Relaxed structures from a DFT study of an N vacancy near the interface of Si3N4 on Si(001)

They can include metastable forms and reference structures, such as a clean host or a free molecule. Learned potentials proposed many of the starting structures, and made any amorphous part.

A periodic cell (H36N143Si326, charge +1), relaxed in HSE06:
505
Lattice="11.5491 11.5491 0 -11.5491 11.5491 0 0.5542 0.4135 28.1478" pbc="T T T"
Si -4.988 8.938 0.036
Si 6.562 8.947 0.038
N -4.684 15.082 0.038
N 6.865 15.084 0.033
N -0.143 5.016 0.106
N -5.003 10.625 0.125
N 6.55 10.633 0.122
N -0.139 16.554 0.109
H 0.089 5.988 0.263
H 0.093 17.527 0.262
N -7.509 15.512 0.48
N 4.044 15.497 0.467
N -7.395 11.749 0.585
N 4.155 11.767 0.572
Si -1.828 11.994 0.814
Si 9.705 12.005 0.806
Si -1.627 4.551 0.983
Si -1.829 8.466 0.96
Si -1.621 16.094 0.989
Si -1.829 20.02 0.967
Si 2.491 15.013 1.147
Si 2.485 3.475 1.157
Si 2.548 11.519 1.238
Si -5.903 15.356 1.223
Si 5.644 15.352 1.216
Si -9.006 11.517 1.251
Si 2.822 7.725 1.353
Si -5.905 11.402 1.424
Si 5.642 11.411 1.412
Si 2.82 19.272 1.352
Si -6.334 7.828 1.558
Si 5.216 7.833 1.56
Si -1.586 2.366 2.223
Si -1.579 13.91 2.226
Si 2.126 5.664 2.358
Si -1.778 6.387 2.374
Si 2.129 17.207 2.352
Si -1.773 17.936 2.375
Si -5.659 5.804 2.517
Si -1.912 10.195 2.486
Si 9.634 10.204 2.487
Si -5.657 17.358 2.52
Si -9.385 9.636 2.593
Si 2.168 9.641 2.587
Si -5.559 13.464 2.579
Si 5.991 13.464 2.577
Si -9.278 13.358 2.71
Si 2.272 13.354 2.706
Si -5.827 9.669 2.941
Si 5.719 9.68 2.936
Si 0.182 6.055 3.707
Si -3.514 13.707 3.728
Si 8.033 13.709 3.728
Si 0.187 17.602 3.706
Si 0.202 2.149 3.791
Si -3.671 6.05 3.777
Si 0.103 9.881 3.773
Si 0.207 13.698 3.793
Si -3.668 17.6 3.778
Si 0.099 21.431 3.776
Si 3.97 5.77 3.893
Si 3.969 17.318 3.892
Si -3.719 9.845 3.959
Si 7.827 9.849 3.958
Si -7.402 13.478 4.063
Si 4.148 13.478 4.06
Si -7.705 9.733 4.229
Si 3.844 9.736 4.228
Si -3.621 4.077 5.121
Si 0.18 4.109 5.115
Si 0.167 7.925 5.147
Si -3.619 15.626 5.12
Si 0.183 15.657 5.116
Si 0.167 19.473 5.147
Si 0.164 0.225 5.198
Si -3.695 7.884 5.248
Si 7.854 7.887 5.246
Si -3.655 11.817 5.23
Si 0.166 11.773 5.198
Si 7.893 11.819 5.231
Si 3.951 7.699 5.321
Si -7.502 15.476 5.308
Si 4.047 15.474 5.306
Si 3.951 19.245 5.322
Si -7.543 11.67 5.501
Si 4.006 11.671 5.5
Si -1.724 4.057 6.521
Si -1.721 15.604 6.52
Si 2.061 4.033 6.567
Si -5.619 7.837 6.603
Si 2.022 7.847 6.616
Si 5.93 7.838 6.602
Si -1.74 7.857 6.558
Si -1.74 11.727 6.603
Si 9.808 11.728 6.604
Si -5.528 15.579 6.564
Si 2.064 15.58 6.568
Si 6.019 15.579 6.564
Si -1.74 19.406 6.557
Si 2.022 19.395 6.616
Si -5.535 11.733 6.689
Si 6.013 11.734 6.69
Si -9.537 11.752 6.691
Si 2.013 11.752 6.692
Si -1.742 2.149 7.92
Si -1.74 5.947 7.941
Si -1.738 13.697 7.92
Si -1.738 17.495 7.939
Si 2.037 2.154 7.989
Si -5.583 5.931 7.963
Si 2.051 5.934 7.964
Si 5.967 5.93 7.961
Si -9.483 9.767 7.976
Si -5.579 9.754 7.978
Si -1.745 9.768 7.955
Si 2.066 9.767 7.977
Si 5.97 9.754 7.977
Si 9.805 9.767 7.954
Si -5.572 13.695 7.983
Si 2.037 13.702 7.991
Si 5.974 13.695 7.984
Si 2.054 17.481 7.965
Si 0.133 2.149 9.349
Si -3.665 5.947 9.316
Si 0.157 5.934 9.341
Si 4.008 5.956 9.286
Si -3.667 9.738 9.342
Si 7.883 9.738 9.34
Si -7.532 9.772 9.307
Si 4.017 9.774 9.307
Si -7.542 13.702 9.295
Si -3.64 13.697 9.319
Si 4.006 13.703 9.299
Si 7.905 13.699 9.319
Si -3.663 17.495 9.314
Si 0.16 17.479 9.34
Si 4.008 17.506 9.29
Si 0.164 9.745 9.353
Si 0.135 13.697 9.352
Si 0.165 21.293 9.352
Si -7.534 11.732 10.594
Si -3.659 11.73 10.605
Si 0.164 11.722 10.63
Si 4.013 11.733 10.598
Si 7.886 11.731 10.603
Si 11.711 11.723 10.624
Si -3.674 4.065 10.718
Si 0.159 4.06 10.741
Si 3.997 4.069 10.679
Si -3.682 7.819 10.743
Si 4.012 7.846 10.698
Si 7.87 7.817 10.74
Si -3.669 15.613 10.715
Si 0.164 15.607 10.745
Si 3.996 15.619 10.684
Si 0.175 19.365 10.747
Si 4.013 19.395 10.703
Si 0.168 7.821 10.751
Si -5.601 11.769 11.92
Si 5.945 11.769 11.923
Si -1.753 11.668 11.971
Si 9.793 11.67 11.963
Si -9.449 11.75 11.952
Si 2.1 11.752 11.96
Si -5.635 15.632 12.039
Si 5.911 15.633 12.047
Si -1.759 4.072 12.092
Si 2.105 4.078 12.088
Si -5.633 7.829 12.104
Si -1.763 7.789 12.116
Si 2.113 7.832 12.116
Si 5.916 7.829 12.097
Si -1.754 15.617 12.094
Si 2.108 15.626 12.099
Si -1.755 19.332 12.107
Si 2.115 19.375 12.122
Si 2.137 2.101 13.342
Si -5.571 9.871 13.281
Si 2.072 9.852 13.331
Si 5.975 9.867 13.278
Si -1.743 13.603 13.27
Si 9.798 13.606 13.263
Si -5.666 13.673 13.308
Si 5.878 13.672 13.314
Si 2.068 21.402 13.326
Si -1.762 9.762 13.371
Si 9.792 9.758 13.352
Si 2.143 13.65 13.356
Si -1.757 5.92 13.595
Si 2.13 5.93 13.588
Si 5.883 5.91 13.553
Si -1.747 17.465 13.591
Si 2.136 17.477 13.604
Si 5.878 17.461 13.564
Si -3.697 13.566 14.528
Si 7.849 13.569 14.529
Si 0.172 2.019 14.583
Si -7.507 10.014 14.563
Si 4.044 10.014 14.572
Si 0.177 13.569 14.598
Si 7.861 9.739 14.677
Si -3.697 9.754 14.701
Si 0.159 9.769 14.719
Si 0.154 21.325 14.709
Si -7.53 13.741 14.773
Si 4.023 13.734 14.793
Si -3.744 5.85 14.928
Si -3.736 17.399 14.915
Si 0.207 5.921 14.977
Si 0.209 17.468 14.989
Si 4.018 5.926 15.089
Si 4.022 17.468 15.115
Si 7.841 11.719 15.923
Si -7.434 8.218 15.971
Si 4.119 8.206 15.966
Si -3.714 11.742 15.956
Si 0.101 11.718 16.02
Si 11.633 11.725 16.012
Si 0.155 3.788 16.082
Si 7.775 7.868 16.145
Si -7.554 11.828 16.107
Si 4.014 11.818 16.127
Si -3.677 15.291 16.067
Si 0.165 15.333 16.106
Si 7.855 15.288 16.078
Si -3.781 7.876 16.159
Si 0.296 7.964 16.248
Si 0.285 19.528 16.242
Si -7.574 15.372 16.534
Si 3.993 15.346 16.573
H -1.911 9.799 17.138
H 9.615 9.811 17.124
Si -1.76 3.149 17.276
Si -1.798 8.305 17.306
Si -1.851 12.223 17.286
Si 9.68 12.231 17.273
Si -1.759 14.692 17.29
Si -1.806 19.87 17.304
Si 2.369 8.644 17.401
Si -5.566 11.72 17.396
Si 6.026 11.688 17.392
Si -9.567 11.789 17.384
Si 1.999 11.765 17.401
Si 2.351 20.23 17.387
Si -5.653 8.543 17.468
Si 5.903 8.509 17.457
Si -5.409 14.809 17.598
Si 6.165 14.754 17.647
Si 1.799 3.314 17.705
Si 1.811 14.843 17.733
N 6.081 10.112 18.171
N -5.484 10.152 18.183
N -9.435 10.251 18.247
N 2.128 10.217 18.254
N 1.635 1.648 18.466
N 2.795 7.371 18.54
N 6.278 13.091 18.458
N -5.39 13.155 18.471
N 1.634 13.173 18.48
N 2.771 18.985 18.542
N 5.654 7.328 18.712
H -5.164 6.705 18.831
H 6.423 6.681 18.839
N -5.902 7.397 18.751
N -1.743 3.988 18.869
N 1.33 4.521 18.925
H 0.058 7.169 18.908
H -4.711 10.119 18.856
H 6.823 10.077 18.878
N -1.756 15.53 18.889
N -4.9 15.89 18.921
N 6.649 15.876 18.942
N 1.337 16.061 18.942
H 0.036 18.751 18.878
N 4.026 4.993 19.43
Si 4.202 6.748 19.388
Si -1.58 11.133 19.39
Si 9.938 11.16 19.387
N 4.019 16.65 19.43
Si 4.174 18.384 19.408
N -0.407 21.445 19.427
Si 1.387 7.295 19.541
N -0.383 9.861 19.451
Si 1.356 18.889 19.526
Si -1.703 8.698 19.611
Si -1.714 20.271 19.613
Si -3.323 4.062 19.667
Si -0.223 4.245 19.748
Si -3.329 15.65 19.671
Si 1.282 10.119 19.792
Si -0.216 15.784 19.759
Si 1.252 21.7 19.773
Si 0.787 1.376 20.025
Si 0.803 12.898 20.046
N -2.767 10.068 20.103
N 8.77 10.082 20.122
N -0.852 12.389 20.235
N 10.684 12.426 20.207
Si 6.419 13.242 20.215
Si -5.239 13.384 20.198
Si -6.182 15.691 20.165
Si 5.371 15.85 20.185
Si 2.465 4.847 20.251
Si 2.472 16.447 20.256
H -1.464 13.171 20.431
H 10.063 13.2 20.407
N 1.696 8.696 20.537
N 1.641 20.287 20.54
N -3.824 14.243 20.649
N 7.829 14.172 20.614
N 0.525 2.931 20.654
N 5.109 14.256 20.703
N 0.5 14.458 20.652
N 1.78 6.294 20.825
N -9.941 11.547 20.786
N 1.621 11.515 20.799
N 1.734 17.883 20.806
H -5.372 8.804 20.94
H -7.539 10.238 20.86
H 4.026 10.258 20.879
N -2.246 7.764 20.989
H 6.155 8.672 21.047
N -2.229 19.323 20.99
N -3.15 5.049 21.079
N -3.166 16.633 21.093
N 4.204 7.076 21.172
N 4.148 18.717 21.182
N -0.595 5.063 21.261
N -0.605 16.604 21.266
Si 2.634 7.682 21.525
N 6.002 12.121 21.508
N -5.642 12.247 21.467
Si 2.571 19.264 21.521
H -5.029 5.791 21.597
Si -3.163 9.238 21.588
Si 8.373 9.229 21.601
H -4.963 17.023 21.618
Si -1.951 6.15 21.682
N 6.648 9.236 21.735
N -4.901 9.316 21.684
N -5.789 16.431 21.677
N 5.781 16.654 21.658
Si -1.936 17.718 21.691
N 3.129 4.299 21.777
N 3.089 15.926 21.804
N -7.539 10.428 21.862
N 4.013 10.397 21.889
Si -0.296 3.486 22.037
Si -0.302 15.025 22.036
Si 8.31 15.139 21.988
Si -3.251 15.173 22.009
Si 4.316 5.622 22.195
Si -8.897 11.471 22.199
Si 2.672 11.469 22.227
Si 4.893 13.346 22.158
Si 4.283 17.249 22.204
Si -5.849 10.611 22.282
Si 5.723 10.583 22.294
N -8.35 13.149 22.319
Si -6.663 13.324 22.315
N -1.783 14.318 22.348
N -1.756 2.771 22.373
N 3.178 13.124 22.358
H 0.065 8.733 22.463
H 0.052 20.288 22.471
Si 2.498 3.112 22.848
H -0.515 11.568 22.805
H 11.025 11.587 22.81
Si 2.507 14.656 22.827
N -0.225 7.952 23.037
N -0.235 19.507 23.047
N 2.442 8.065 23.104
N 2.411 19.643 23.104
N 0.826 3.039 23.215
N -2.565 9.545 23.222
N 8.987 9.551 23.231
N 0.822 14.593 23.208
N -2.258 6.421 23.414
N -2.258 17.977 23.423
N -3.538 15.369 23.714
N 8.011 15.359 23.699
Si -1.715 8.083 23.817
N 2.105 10.835 23.796
N -9.439 10.867 23.782
N -0.648 11.534 23.813
N 10.899 11.539 23.818
N 5.445 13.579 23.817
Si -1.721 19.644 23.83
N 4.244 5.909 23.895
Si 1.127 7.421 23.919
N -3.315 12.498 23.863
N 8.233 12.498 23.868
N -6.089 13.594 23.887
Si -2.428 13.969 23.892
Si 9.117 13.966 23.901
N 4.219 17.494 23.909
Si 1.116 18.985 23.936
N 6.072 10.823 24.003
N -5.493 10.853 23.985
N 1.387 5.777 24.08
N 1.37 17.345 24.105
H 4.459 7.942 24.213
Si -2.301 11.08 24.184
Si 9.237 11.086 24.188
H 4.434 19.481 24.229
Si 2.681 9.247 24.303
Si 2.672 20.815 24.298
N 3.094 3.515 24.38
Si 6.596 12.432 24.449
N 3.08 15.071 24.37
Si -3.153 5.326 24.476
H 0.63 5.269 24.527
Si -4.92 12.425 24.491
H 0.609 16.833 24.54
Si -3.141 16.886 24.493
N -7.237 8.846 24.655
N 4.315 8.829 24.682
Si 2.835 16.745 24.749
Si 0.443 2.75 24.846
Si 2.847 5.198 24.75
Si 0.815 11.542 24.771
Si 0.454 14.299 24.837
Si 0.807 23.104 24.772
N -4.507 6.29 24.881
N -4.501 17.84 24.9
Si 5.499 5.643 25.03
Si 5.491 17.185 25.013
N -1.26 2.528 25.067
N -1.257 14.081 25.053
Si 4.466 14.337 25.068
Si -7.09 14.356 25.133
N 1.412 8.434 25.305
Si -5.978 9.771 25.275
Si 5.572 9.773 25.286
N 1.414 20.01 25.312
N 1.31 1.496 25.535
N -1.443 8.406 25.538
N 1.303 13.035 25.53
N -1.44 19.96 25.55
N -6.314 15.699 25.817
N 5.229 15.687 25.785
N 0.407 4.095 25.9
N -2.743 10.835 25.851
N 8.814 10.838 25.86
N 0.41 15.633 25.904
N -2.43 4.893 26.009
N -2.421 16.442 26.018
N 0.354 10.714 26.141
N 0.357 22.278 26.145
Si 0.123 9.039 26.247
N -4.963 12.55 26.213
N 6.58 12.553 26.19
Si -1.236 3.736 26.251
N -4.564 8.838 26.265
N 6.992 8.839 26.282
Si -2.725 9.221 26.346
N -7.618 13.269 26.341
N 3.931 13.27 26.311
Si -1.231 15.277 26.25
Si 0.12 20.604 26.255
Si -4.78 7.07 26.434
Si 8.827 9.228 26.358
N 2.819 5.342 26.487
Si 6.775 7.078 26.451
N -6.793 10.575 26.507
N 4.758 10.571 26.521
N 2.818 16.883 26.489
N 5.192 6.532 26.562
N 5.192 18.066 26.556
Si 2.316 13.261 26.943
H -7.501 10.024 26.973
H 4.047 10.027 26.989
Si 8.002 11.936 27.038
Si -6.505 12.164 27.023
Si 5.043 12.173 27.002
Si -9.243 13.266 26.961
Si 4.441 5.085 27.089
Si -3.535 11.923 27.055
Si 4.444 16.609 27.069
Si 1.422 4.576 27.166
Si 1.427 16.114 27.167
H -1.288 3.249 27.63
H -1.299 14.783 27.626
Si -2.967 5.086 27.679
N -3.761 6.587 27.684
Si -2.96 16.632 27.688
N -3.758 18.13 27.697
Si 0.453 11.071 27.822
Si 0.443 22.631 27.828
N 2.072 3.188 27.942
N -2.504 12.86 27.917
N 9.031 12.874 27.908
N 2.075 14.725 27.94
N 0.053 9.247 28.012
N -9.518 11.888 28.009
N 2.038 11.881 27.996
N 0.049 20.811 28.018
H -3.165 7.316 28.06
H 2.997 8.319 28.07
N -2.706 8.996 28.052
N 8.844 8.996 28.064
H -3.791 14.529 28.138
H 7.76 14.531 28.128
H -3.168 18.862 28.08
H 2.996 19.873 28.07
